Relaxed point defects in ZnN2O6 (Pa-3)

Each is one defect in a periodic cell, named by the atoms that it adds and removes. Nearby atoms may have rearranged, and its site needn't be the most stable one. Unless it was free, the lattice is the bulk crystal's, which may come from another functional.

O in place of one Zn atom (N16O49Zn7, charge +1, atomic moments summing to 0.9 μB), relaxed in r2SCAN:
72
Lattice="7.4826 7.4826 0 7.4826 0 -7.4826 0 7.4826 -7.4826" pbc="T T T"
O 14.697 14.52 -14.646
O 11.787 12.814 -13.675
N 12.6 13.686 -13.647
O 8.709 7.092 -13.261
O 10.038 10.845 -13.324
O 10.792 8.91 -12.658
N 9.945 9.833 -12.575
O 9.005 9.751 -11.752
Zn 11.229 7.474 -11.172
Zn 14.803 11.126 -11.131
O 5.819 5.15 -10.858
O 5.358 8.728 -10.926
O 12.722 8.833 -10.803
N 6.171 8.758 -9.957
N 4.964 5.129 -9.93
O 7.034 9.665 -9.904
O 4.105 6.037 -9.837
N 13.535 8.773 -9.828
O 14.451 9.638 -9.756
O 8.986 11.442 -9.811
O 9.802 7.914 -9.677
O 8.783 4.105 -9.649
O 8.123 13.375 -9.346
O 4.982 4.192 -9.097
O 6.109 7.884 -9.062
N 8.889 12.459 -9.066
O 13.426 7.889 -8.969
N 8.779 5.007 -8.777
O 7.9 5.902 -8.805
N 9.858 8.791 -8.779
O 10.824 9.595 -8.749
O 9.597 12.53 -8.014
O 9.665 5.015 -7.877
O 8.951 8.869 -7.917
Zn 7.43 7.459 -7.454
Zn 11.12 11.258 -7.488
O 6.619 13.466 -7.201
O 5.877 6.077 -7.074
O 5.259 9.777 -7.075
O 5.239 2.582 -7.013
O 7.142 2.013 -6.2
O 4.027 5.358 -6.181
N 5.01 6.144 -6.167
N 6.13 2.703 -6.122
O 7.01 8.98 -6.068
N 6.101 9.843 -6.148
O 8.883 7.076 -5.973
O 9.761 10.804 -5.933
O 12.708 7.244 -5.602
O 6.038 10.771 -5.297
O 5.957 3.515 -5.17
O 5.123 6.981 -5.243
O 7.971 5.309 -5.099
N 8.887 6.168 -5.106
O 10.772 9.074 -5.071
N 9.824 9.913 -5.052
O 0.336 5.258 -5.028
N 1.239 6.123 -4.966
O 9.822 6.117 -4.262
O 8.953 9.844 -4.155
O 2.154 6.054 -4.126
Zn 7.52 3.726 -3.793
Zn 3.582 0.212 -3.555
O 5.959 5.144 -3.202
O 4.096 5.891 -2.358
N 5.076 5.099 -2.323
O 2.191 0.457 -2.16
O 3.396 2.163 -1.568
O 5.171 4.274 -1.368
N 2.394 1.393 -1.332
O 1.677 1.561 -0.358
Zn 3.631 3.529 -0.128

O in place of one N atom (N15O49Zn8, charge +1), relaxed in r2SCAN:
72
Lattice="7.4826 7.4826 0 7.4826 0 -7.4826 0 7.4826 -7.4826" pbc="T T T"
O 13.427 13.621 -14.577
O 11.642 12.773 -13.675
N 12.548 13.652 -13.678
O 9.93 10.914 -13.273
O 10.62 8.79 -12.807
O 12.575 14.539 -12.796
O 9.875 9.831 -12.531
O 9.005 9.759 -11.541
Zn 14.938 11.227 -11.24
O 5.932 5.126 -10.805
O 5.303 8.843 -10.826
O 12.678 8.84 -10.845
N 5.067 5.091 -9.892
N 6.19 8.791 -9.942
N 13.565 8.803 -9.943
O 7.119 9.649 -9.931
O 14.47 9.666 -9.908
O 4.161 5.961 -9.846
O 8.829 4.117 -9.665
O 9.871 7.892 -9.678
O 8.81 11.652 -9.704
O 6.161 7.901 -9.06
O 13.53 7.89 -9.08
O 5.114 4.186 -9.021
O 10.817 9.675 -8.858
O 7.903 13.448 -8.876
N 8.78 4.992 -8.769
O 7.916 5.898 -8.811
N 9.916 8.803 -8.805
N 8.797 12.565 -8.83
O 9.051 8.842 -7.898
O 9.668 12.589 -7.934
O 9.616 4.971 -7.818
Zn 3.747 3.731 -7.478
Zn 7.497 7.483 -7.48
Zn 14.945 7.538 -7.523
O 5.912 6.145 -7.058
O 5.31 2.366 -7.049
O 5.231 9.811 -7.036
N 5.032 6.18 -6.169
N 6.132 9.896 -6.155
O 7.099 1.569 -6.098
N 6.173 2.426 -6.142
O 4.146 5.295 -6.11
O 7.057 9.052 -6.132
O 1.396 7.046 -5.957
O 8.843 7.069 -5.923
O 9.85 10.814 -5.94
O 6.114 3.336 -5.278
O 5.04 7.111 -5.311
O 6.083 10.816 -5.301
O 0.405 5.298 -5.134
O 7.895 5.283 -5.119
N 1.325 6.144 -5.077
N 8.803 6.156 -5.063
O 10.799 9.042 -5.105
N 9.888 9.908 -5.069
O 2.178 6.096 -4.158
O 9.672 6.103 -4.159
O 9.011 9.868 -4.17
Zn 7.378 3.84 -3.687
Zn 11.2 7.491 -3.745
Zn 3.803 7.34 -3.649
O 5.882 5.206 -3.346
N 5.07 5.054 -2.403
O 4.099 5.844 -2.283
O 2.347 0.448 -2.19
O 5.227 4.12 -1.581
O 3.339 2.207 -1.383
N 2.411 1.361 -1.333
O 1.543 1.435 -0.42
Zn 3.838 3.79 -0.107

O in place of one N atom (N15O49Zn8, charge -3), loosely relaxed in r2SCAN:
72
Lattice="7.4826 7.4826 0 7.4826 0 -7.4826 0 7.4826 -7.4826" pbc="T T T"
O 13.298 13.463 -14.569
N 12.498 13.443 -13.583
O 8.569 7.137 -13.363
O 11.79 12.472 -13.35
O 12.46 14.48 -12.836
N 8.657 6.25 -12.469
O 8.957 10.169 -11.881
Zn 10.277 8.652 -11.777
O 9.438 6.432 -11.524
Zn 7.415 11.076 -11.133
Zn 7.584 3.779 -11.028
O 5.958 5.118 -10.82
O 5.312 8.657 -10.793
O 12.713 9.199 -10.612
N 5.101 5.07 -9.901
O 4.149 5.887 -9.882
O 9.71 8.301 -9.852
N 6.13 8.644 -9.841
N 13.608 8.97 -9.808
O 7.081 9.464 -9.815
O 14.659 9.701 -9.746
O 9.024 4.263 -9.647
O 8.792 11.559 -9.404
O 5.196 4.208 -9
O 13.52 7.994 -8.997
N 9.012 5.311 -8.914
O 7.933 6.017 -8.935
O 6.008 7.811 -8.913
N 9.894 9.001 -8.816
O 10.77 9.893 -8.813
O 3.423 9.238 -8.736
O 7.862 13.383 -8.702
N 8.792 12.549 -8.646
O 9.966 5.624 -8.232
O 9.19 8.787 -7.804
O 9.737 12.73 -7.819
Zn 14.743 7.463 -7.464
Zn 3.843 3.985 -7.377
Zn 7.527 7.346 -7.429
O 5.766 10.094 -7.195
O 5.236 2.486 -7.105
O 5.971 6.052 -7.07
Zn 3.635 10.106 -6.789
O 9.621 3.772 -6.446
N 6.446 9.898 -6.162
N 5.967 2.37 -6.079
O 7.242 8.919 -6.083
O 6.742 1.395 -5.99
O 4.22 5.377 -5.957
N 5.276 6.116 -5.988
O 8.982 6.932 -5.979
O 8.702 2.886 -5.893
O 9.907 10.84 -5.878
O 3.911 8.644 -5.707
O 5.896 3.218 -5.165
O 6.35 10.684 -5.19
O 0.466 5.206 -5.079
O 7.859 5.266 -5.138
N 8.822 6.033 -5.099
O 5.587 6.814 -5.056
O 10.844 9.032 -5.11
N 9.958 9.922 -5.025
O 9.67 5.958 -4.161
O 9.122 9.873 -4.094
Zn 11.156 7.374 -3.822
O 6.23 5.073 -3.196
N 5.074 4.931 -2.602
O 4.326 5.902 -2.6
O 2.235 0.283 -2.336
O 4.8 3.833 -2.082
N 2.389 1.056 -1.347
O 1.508 1.133 -0.461

O in place of one N atom (N15O49Zn8, charge -2, atomic moments summing to 0.9 μB), loosely relaxed in r2SCAN:
72
Lattice="7.4826 7.4826 0 7.4826 0 -7.4826 0 7.4826 -7.4826" pbc="T T T"
O 13.338 13.375 -14.572
N 12.49 13.36 -13.639
O 11.726 12.392 -13.473
O 12.431 14.358 -12.861
N 8.732 6.311 -12.525
O 8.812 10.056 -11.921
Zn 10.307 8.633 -11.735
O 9.517 6.564 -11.587
Zn 11.193 14.833 -11.252
Zn 7.287 11.083 -11.113
Zn 7.623 3.772 -11.015
O 5.997 5.098 -10.797
O 5.34 8.619 -10.796
O 12.74 9.204 -10.63
N 5.143 5.037 -9.874
O 4.18 5.844 -9.854
O 9.695 8.286 -9.845
N 6.14 8.627 -9.823
N 13.631 8.961 -9.824
O 7.073 9.469 -9.795
O 14.677 9.694 -9.742
O 9.045 4.302 -9.643
O 8.722 11.54 -9.548
O 5.247 4.179 -8.971
O 13.541 7.966 -9.035
N 9.002 5.306 -8.856
O 7.96 6.056 -8.923
O 6.017 7.807 -8.887
O 10.718 9.941 -8.877
N 2.436 8.613 -8.774
N 9.879 9.016 -8.827
N 8.725 12.507 -8.755
O 7.834 13.386 -8.847
O 3.451 9.352 -8.693
O 9.909 5.534 -8.075
O 9.621 12.613 -7.872
O 9.213 8.799 -7.792
Zn 14.782 7.425 -7.535
Zn 3.801 3.906 -7.413
Zn 7.541 7.363 -7.393
O 5.913 10.098 -7.213
O 5.153 2.365 -7.141
O 6.032 6.005 -7.035
Zn 3.863 10.416 -6.926
O 9.561 3.64 -6.324
N 5.917 2.283 -6.14
O 4.142 5.415 -6.108
N 5.196 6.154 -6.075
N 6.545 9.915 -6.143
O 6.686 1.301 -6.036
O 1.183 7.132 -5.999
O 7.283 8.903 -6.006
O 8.649 2.8 -5.865
O 8.969 6.937 -5.906
O 9.942 10.81 -5.836
O 3.877 9.046 -5.663
O 5.889 3.175 -5.263
O 5.368 6.949 -5.174
O 6.449 10.749 -5.216
O 0.541 5.277 -5.054
O 7.857 5.27 -5.054
O 10.865 8.989 -5.073
N 8.818 6.048 -5.021
N 9.994 9.893 -4.98
O 9.68 5.963 -4.1
O 1.687 2.384 -4.036
O 6.006 5.039 -3.335
N 5 4.965 -2.509
O 4.242 5.927 -2.47
O 2.341 0.301 -2.238
O 4.87 3.933 -1.818
O 1.518 1.224 -0.451

Zn in place of one O atom (N16O47Zn9, charge +2), loosely relaxed in r2SCAN:
72
Lattice="7.4826 7.4826 0 7.4826 0 -7.4826 0 7.4826 -7.4826" pbc="T T T"
O 13.311 13.589 -14.59
O 9.663 10.841 -13.276
O 12.426 14.518 -12.829
O 10.736 9.118 -12.511
N 9.777 9.898 -12.404
O 8.935 9.79 -11.494
O 12.84 8.825 -10.888
O 5.955 5.165 -10.81
Zn 7.258 10.908 -10.765
O 5.268 8.703 -10.678
O 11.542 13.329 -9.978
O 8.789 4.353 -9.858
N 5.064 5.098 -9.932
N 13.679 8.855 -9.948
O 14.554 9.757 -9.931
N 6.013 8.59 -9.686
O 9.998 7.874 -9.623
O 8.802 11.523 -9.574
O 7.003 9.381 -9.549
O 5.19 4.278 -8.972
O 7.919 6.159 -9.001
O 13.625 7.992 -9.034
N 8.594 5.124 -8.919
O 10.964 9.67 -8.86
O 5.846 7.725 -8.798
N 10.042 8.811 -8.791
N 8.776 12.505 -8.776
O 7.831 13.328 -8.836
O 9.172 8.906 -7.891
O 9.699 12.649 -7.944
O 9.145 4.819 -7.767
Zn 11.205 11.261 -7.591
Zn 11.153 3.745 -7.495
Zn 7.51 7.708 -7.49
Zn 7.504 14.869 -7.509
O 5.141 9.851 -7.057
O 5.414 2.435 -6.928
O 6.401 5.948 -6.768
O 11.405 5.382 -6.33
N 12.393 6.184 -6.259
O 4.4 5.25 -6.172
O 7.048 9.246 -6.207
N 6.057 10.019 -6.214
N 6.34 2.37 -6.132
Zn 8.012 4.639 -6.132
N 5.297 6.099 -6.094
O 7.042 1.368 -5.966
O 1.472 7.089 -6.034
O 9.948 10.882 -5.965
O 8.801 7.32 -5.825
O 6.619 3.448 -5.382
O 5.187 7.111 -5.376
O 5.984 10.952 -5.376
O 0.469 5.355 -5.196
N 1.405 6.191 -5.154
N 8.804 6.247 -5.19
N 9.968 9.994 -5.075
O 3.425 1.674 -5.041
O 2.281 6.139 -4.251
O 9.525 6.167 -4.179
O 9.05 9.937 -4.22
Zn 7.435 11.231 -3.939
Zn 3.798 7.495 -3.749
Zn 11.076 7.504 -3.745
O 5.982 4.981 -3.39
N 5.1 4.995 -2.463
O 4.236 5.888 -2.434
O 2.302 0.449 -2.129
O 5.118 4.095 -1.593
O 3.175 2.302 -1.394
N 2.294 1.402 -1.313
O 1.412 1.466 -0.42

Zn in place of one O atom (N16O47Zn9, charge -2), loosely relaxed in r2SCAN:
72
Lattice="7.4826 7.4826 0 7.4826 0 -7.4826 0 7.4826 -7.4826" pbc="T T T"
Zn 7.515 7.561 -14.913
Zn 11.109 11.168 -14.726
O 13.425 13.693 -14.467
N 12.511 13.785 -13.609
O 11.63 12.909 -13.521
O 10.977 8.763 -12.437
O 10.518 10.872 -12.187
N 10.213 9.68 -11.957
O 9.179 9.359 -11.345
Zn 7.442 3.887 -11.157
O 13.278 12.673 -11.03
O 12.921 8.863 -10.807
O 5.113 8.826 -10.72
N 4.96 5.174 -10.091
O 11.493 13.475 -10.073
O 8.954 4.331 -9.937
N 13.752 8.869 -9.869
N 5.994 8.769 -9.839
O 6.903 9.638 -9.803
O 14.601 9.79 -9.777
O 10.104 7.857 -9.473
O 8.724 11.605 -9.518
O 5.092 4.338 -9.165
N 8.984 5.341 -9.177
O 7.845 5.939 -9.109
O 5.983 7.849 -8.976
O 13.72 7.944 -9.02
O 10.811 9.853 -8.986
N 9.966 8.932 -8.853
N 8.761 12.583 -8.754
O 7.809 13.409 -8.733
O 8.968 9.096 -8.101
O 9.755 12.779 -7.988
Zn 7.686 7.436 -7.787
O 1.667 8.752 -7.812
Zn 3.746 3.883 -7.58
O 5.264 2.481 -7.333
O 9.352 4.154 -7.205
O 6.228 5.972 -6.966
O 5.146 9.815 -6.979
O 9.063 7.235 -6.298
O 6.9 1.618 -6.152
N 5.882 2.37 -6.223
O 4.251 5.421 -6.231
O 7.024 9.007 -6.248
N 6.129 9.88 -6.186
N 5.305 6.104 -6.127
O 9.784 10.957 -6.067
O 1.389 7.174 -5.879
Zn 8.419 4.192 -5.67
N 8.699 6.452 -5.373
O 6.185 10.818 -5.353
O 12.493 7.292 -5.341
O 5.551 3.055 -5.249
O 5.429 6.901 -5.163
O 10.736 9.187 -5.239
N 9.808 10.032 -5.208
O 0.43 5.4 -5.089
N 1.389 6.214 -5.074
O 2.34 6.055 -4.271
O 9.416 6.458 -4.338
O 8.912 9.941 -4.342
Zn 11.018 7.59 -3.888
Zn 7.316 3.602 -3.78
Zn 3.945 7.285 -3.688
O 5.684 4.861 -3.275
O 2.178 0.528 -2.315
N 4.994 4.994 -2.236
O 4.229 5.995 -2.132
O 3.335 2.136 -1.404
N 2.4 1.32 -1.349
O 5.062 4.163 -1.309

Zn in place of one O atom (N16O47Zn9, charge +1, atomic moments summing to 0.8 μB), loosely relaxed in r2SCAN:
72
Lattice="7.4826 7.4826 0 7.4826 0 -7.4826 0 7.4826 -7.4826" pbc="T T T"
O 13.292 13.609 -14.588
O 9.766 10.797 -13.325
O 10.789 9.034 -12.58
N 9.866 9.86 -12.437
O 9.065 9.82 -11.501
O 5.917 5.177 -10.889
O 12.803 8.863 -10.87
Zn 7.181 10.973 -10.801
O 5.229 8.72 -10.677
N 5.05 5.117 -9.977
N 13.672 8.86 -9.954
O 11.533 13.36 -9.999
O 8.793 4.302 -9.866
O 14.552 9.756 -9.94
O 9.939 7.924 -9.653
N 6.014 8.614 -9.72
O 6.981 9.429 -9.579
O 8.729 11.542 -9.58
O 13.639 7.968 -9.072
O 5.201 4.303 -9.031
O 7.933 6.117 -9.016
N 8.599 5.075 -8.925
O 5.903 7.718 -8.847
N 10.017 8.841 -8.801
O 10.958 9.674 -8.844
N 8.79 12.496 -8.735
O 7.877 13.355 -8.717
O 9.761 12.562 -7.953
O 9.143 8.926 -7.898
O 9.14 4.779 -7.776
Zn 3.899 3.681 -7.462
Zn 11.146 3.696 -7.487
Zn 7.531 7.658 -7.527
Zn 7.427 0.047 -7.424
O 5.175 9.818 -7.089
O 5.607 2.621 -7.044
O 6.364 5.961 -6.804
O 11.402 5.355 -6.328
N 12.367 6.182 -6.263
O 4.369 5.305 -6.165
O 7.06 9.192 -6.21
N 6.082 9.977 -6.236
Zn 8.023 4.493 -6.128
N 5.305 6.116 -6.084
O 1.496 7.076 -6.043
O 7.029 1.361 -5.918
N 6.168 2.309 -5.938
O 8.825 7.251 -5.9
O 9.956 10.898 -5.941
O 12.372 7.041 -5.358
O 6.004 10.918 -5.405
N 8.816 6.181 -5.254
O 5.254 7.094 -5.307
O 6.68 3.532 -5.221
O 0.464 5.36 -5.197
N 1.411 6.189 -5.162
O 10.87 9.136 -5.054
N 9.944 9.987 -5.076
O 2.28 6.125 -4.25
O 9.506 6.124 -4.219
O 9.008 9.921 -4.241
Zn 7.42 11.257 -3.928
Zn 11.044 7.496 -3.767
Zn 3.795 7.484 -3.739
O 5.949 5.162 -3.245
N 5.041 5.085 -2.372
O 4.13 5.941 -2.329
O 2.26 0.448 -2.176
O 5.056 4.133 -1.55
O 3.204 2.267 -1.424
N 2.296 1.391 -1.347
O 1.436 1.483 -0.441

Zn in place of one O atom (N16O47Zn9, charge -1, atomic moments summing to 0.7 μB), loosely relaxed in r2SCAN:
72
Lattice="7.4826 7.4826 0 7.4826 0 -7.4826 0 7.4826 -7.4826" pbc="T T T"
O 13.434 13.665 -14.509
N 12.5 13.77 -13.674
O 10.833 8.954 -12.324
O 10.294 11.039 -12.05
N 10.022 9.831 -11.903
O 8.915 9.46 -11.408
Zn 7.436 3.885 -11.172
Zn 7.355 10.944 -11.121
O 13.273 12.647 -11.013
O 12.916 8.835 -10.832
O 5.211 8.793 -10.747
N 4.962 5.15 -10.069
O 11.506 13.465 -10.038
O 8.89 4.412 -9.907
N 13.751 8.846 -9.895
N 5.989 8.731 -9.772
O 14.613 9.756 -9.82
O 6.911 9.584 -9.654
O 10.045 7.848 -9.583
O 8.777 11.587 -9.619
O 5.088 4.301 -9.15
N 8.927 5.387 -9.113
O 7.797 5.994 -9.027
O 13.708 7.936 -9.027
O 10.856 9.766 -8.963
O 5.882 7.838 -8.896
N 9.978 8.868 -8.862
N 8.779 12.55 -8.817
O 7.835 13.379 -8.821
O 9.031 9.005 -8.047
O 9.731 12.696 -8.004
O 1.676 8.75 -7.853
Zn 7.594 7.478 -7.697
Zn 11.243 11.302 -7.583
Zn 0.069 7.508 -7.476
Zn 11.078 3.725 -7.4
O 5.311 2.459 -7.231
O 9.268 3.979 -7.204
O 5.09 9.82 -6.972
O 6.269 5.893 -6.84
O 4.226 5.391 -6.257
O 6.997 9.048 -6.269
O 6.994 1.571 -6.152
N 6.042 2.391 -6.205
O 11.575 5.444 -6.168
N 6.087 9.91 -6.199
N 5.261 6.085 -6.11
O 8.953 7.269 -6.147
O 9.821 10.943 -6.063
O 1.443 7.131 -5.951
Zn 8.425 4.377 -5.71
O 12.497 7.249 -5.376
O 6.153 10.85 -5.371
O 5.854 3.192 -5.251
N 8.765 6.373 -5.288
O 5.301 6.973 -5.217
O 10.831 9.243 -5.169
N 9.862 10.048 -5.176
O 0.44 5.392 -5.118
N 1.403 6.2 -5.109
O 2.333 6.075 -4.276
O 9.486 6.413 -4.265
O 8.953 9.953 -4.325
Zn 11.074 7.62 -3.868
Zn 3.895 7.362 -3.718
O 5.889 4.938 -3.283
O 2.225 0.499 -2.328
N 5.08 4.999 -2.318
O 4.245 5.94 -2.272
O 3.326 2.164 -1.469
N 2.412 1.321 -1.384
O 5.105 4.14 -1.409

Zn in place of one O atom (N16O47Zn9, charge -3, atomic moments summing to 0.8 μB), loosely relaxed in r2SCAN:
72
Lattice="7.4826 7.4826 0 7.4826 0 -7.4826 0 7.4826 -7.4826" pbc="T T T"
Zn 7.537 7.557 -14.922
Zn 11.107 11.182 -14.768
O 13.433 13.695 -14.471
N 12.513 13.781 -13.617
O 11.645 12.894 -13.523
O 10.944 8.802 -12.417
O 10.512 10.915 -12.12
N 10.193 9.724 -11.919
O 9.148 9.399 -11.321
Zn 7.433 3.883 -11.164
O 13.284 12.685 -11.029
O 12.916 8.867 -10.802
O 5.103 8.748 -10.7
N 4.962 5.186 -10.086
O 11.51 13.502 -10.056
O 8.965 4.289 -9.953
N 13.756 8.866 -9.871
N 5.996 8.736 -9.831
O 6.888 9.625 -9.837
O 14.611 9.781 -9.788
O 10.112 7.853 -9.47
O 8.707 11.605 -9.515
O 5.081 4.322 -9.176
N 9.002 5.296 -9.184
O 7.864 5.897 -9.097
O 13.724 7.945 -9.021
O 10.818 9.847 -8.969
O 6.02 7.845 -8.937
N 9.954 8.935 -8.859
N 8.752 12.587 -8.764
O 7.798 13.415 -8.739
O 8.934 9.113 -8.151
O 9.751 12.794 -8.005
O 1.681 8.774 -7.77
Zn 7.747 7.372 -7.727
Zn 3.752 3.885 -7.586
O 5.305 2.501 -7.34
O 9.331 4.067 -7.25
O 5.143 9.827 -6.961
O 6.232 5.941 -6.937
O 9.114 7.249 -6.354
O 6.917 1.588 -6.155
N 5.906 2.351 -6.226
O 4.219 5.412 -6.247
O 6.988 8.992 -6.175
N 6.118 9.883 -6.151
N 5.282 6.097 -6.13
O 9.761 10.951 -6.111
O 1.416 7.168 -5.883
Zn 8.443 4.402 -5.693
N 8.715 6.407 -5.408
O 12.476 7.294 -5.36
O 6.182 10.848 -5.341
O 5.588 3.029 -5.239
O 5.389 6.906 -5.165
O 10.767 9.236 -5.233
N 9.81 10.044 -5.229
O 0.439 5.409 -5.083
N 1.406 6.214 -5.07
O 8.915 9.949 -4.365
O 2.351 6.052 -4.259
O 9.319 6.565 -4.252
Zn 10.93 7.556 -3.954
Zn 7.334 3.565 -3.853
Zn 3.95 7.294 -3.692
O 5.613 4.787 -3.329
O 2.183 0.537 -2.266
N 4.986 4.977 -2.264
O 4.259 6.007 -2.14
O 3.361 2.134 -1.37
N 2.416 1.325 -1.311
O 5.076 4.171 -1.312

N in place of one O atom (N17O47Zn8, charge +1), loosely relaxed in r2SCAN:
72
Lattice="7.4826 7.4826 0 7.4826 0 -7.4826 0 7.4826 -7.4826" pbc="T T T"
Zn 14.953 14.959 -14.957
O 13.404 13.594 -14.537
O 11.636 12.755 -13.593
N 12.535 13.629 -13.631
O 9.815 10.805 -13.433
O 12.576 14.54 -12.763
O 10.783 9.049 -12.587
N 9.872 9.911 -12.558
O 9.004 9.869 -11.644
Zn 3.766 7.501 -11.187
Zn 11.182 7.49 -11.231
Zn 14.958 11.228 -11.228
O 5.93 5.118 -10.81
O 12.759 8.832 -10.805
O 5.274 8.881 -10.818
N 5.073 5.075 -9.894
N 6.135 8.827 -9.907
N 13.634 8.795 -9.904
O 7.049 9.696 -9.862
O 14.539 9.664 -9.864
O 4.167 5.949 -9.834
O 8.825 4.17 -9.67
O 9.833 7.905 -9.681
O 8.848 11.648 -9.707
O 5.117 4.168 -9.028
O 6.091 7.925 -9.04
O 13.599 7.886 -9.036
O 7.894 5.961 -8.857
O 10.796 9.677 -8.866
O 7.878 13.397 -8.855
N 8.794 5.083 -8.808
N 9.887 8.811 -8.815
N 8.794 12.543 -8.819
O 9.662 5.124 -7.901
O 9.023 8.86 -7.9
O 9.663 12.575 -7.918
Zn 11.196 3.735 -7.486
Zn 7.467 7.52 -7.518
Zn 11.225 11.193 -7.485
O 5.297 2.352 -7.075
O 5.274 9.841 -7.061
O 6.01 6.065 -6.997
N 6.145 2.393 -6.153
N 6.144 9.894 -6.157
O 7.058 1.533 -6.096
O 4.171 5.282 -6.133
N 5.082 6.145 -6.143
O 7.058 9.028 -6.119
O 8.834 7.046 -5.937
O 1.376 7.053 -5.95
O 9.858 10.792 -5.933
O 6.076 3.296 -5.279
O 5.086 7.074 -5.3
O 6.103 10.799 -5.289
O 0.413 5.282 -5.125
N 1.321 6.147 -5.08
O 10.78 8.995 -5.123
N 9.892 9.887 -5.063
N 7.929 5.286 -5.027
N 8.821 6.147 -5.041
O 2.186 6.104 -4.168
O 9.733 6.105 -4.152
O 9.038 9.863 -4.145
Zn 7.44 3.718 -3.728
O 5.9 5.109 -3.336
N 5.044 5.066 -2.408
O 4.141 5.933 -2.372
O 2.367 0.408 -2.193
O 5.112 4.166 -1.54
O 3.307 2.197 -1.384
N 2.403 1.327 -1.332
O 1.533 1.371 -0.428

N in place of one O atom (N17O47Zn8, charge -1), loosely relaxed in r2SCAN:
72
Lattice="7.4826 7.4826 0 7.4826 0 -7.4826 0 7.4826 -7.4826" pbc="T T T"
Zn 11.22 11.209 -14.942
O 13.425 13.586 -14.569
N 12.553 13.636 -13.661
O 11.655 12.761 -13.612
O 9.879 10.769 -13.398
O 12.597 14.553 -12.805
O 10.821 8.989 -12.58
N 9.91 9.858 -12.535
O 9.035 9.805 -11.64
Zn 11.224 7.453 -11.193
Zn 14.935 11.221 -11.225
O 5.941 5.124 -10.803
O 5.247 8.786 -10.79
O 12.771 8.842 -10.813
O 7.025 9.741 -9.962
N 5.083 5.09 -9.88
N 6.166 8.822 -9.926
N 13.644 8.788 -9.912
O 14.553 9.654 -9.861
O 4.201 5.97 -9.806
O 8.828 4.142 -9.672
O 9.83 7.9 -9.678
O 8.838 11.609 -9.628
O 13.602 7.871 -9.056
O 5.13 4.159 -9.031
O 6.215 7.949 -9.026
O 10.788 9.691 -8.895
N 8.785 5.039 -8.789
O 7.884 5.913 -8.831
N 9.867 8.833 -8.832
N 8.816 12.543 -8.8
O 7.902 13.409 -8.843
O 9.646 5.063 -7.878
O 8.993 8.908 -7.942
O 9.708 12.626 -7.911
Zn 11.221 11.219 -7.505
Zn 7.579 7.384 -7.336
O 5.256 2.329 -7.107
O 5.846 6.186 -7.126
O 5.279 9.836 -7.042
N 6.096 2.376 -6.164
N 5.037 6.169 -6.17
O 7.031 1.529 -6.135
O 4.163 5.265 -6.102
O 7.052 9.044 -6.068
N 6.143 9.899 -6.132
O 9.821 10.817 -5.967
O 1.369 7.062 -5.929
O 8.951 7.122 -5.925
O 5.998 3.239 -5.273
O 5.097 7.051 -5.276
O 6.083 10.826 -5.276
N 7.866 5.31 -5.168
O 0.402 5.287 -5.122
N 1.316 6.148 -5.069
N 8.78 6.117 -5.067
O 10.832 9.098 -5.106
N 9.898 9.931 -5.075
O 2.182 6.09 -4.161
O 9.038 9.892 -4.159
O 9.711 6.101 -4.122
Zn 7.573 3.864 -3.861
Zn 11.126 7.438 -3.835
O 5.847 5.116 -3.309
N 5.011 5.069 -2.386
O 4.099 5.944 -2.312
O 2.345 0.427 -2.161
O 5.075 4.159 -1.52
N 2.399 1.331 -1.301
O 3.31 2.196 -1.348
O 1.534 1.389 -0.384
Zn 7.485 7.485 -0.014
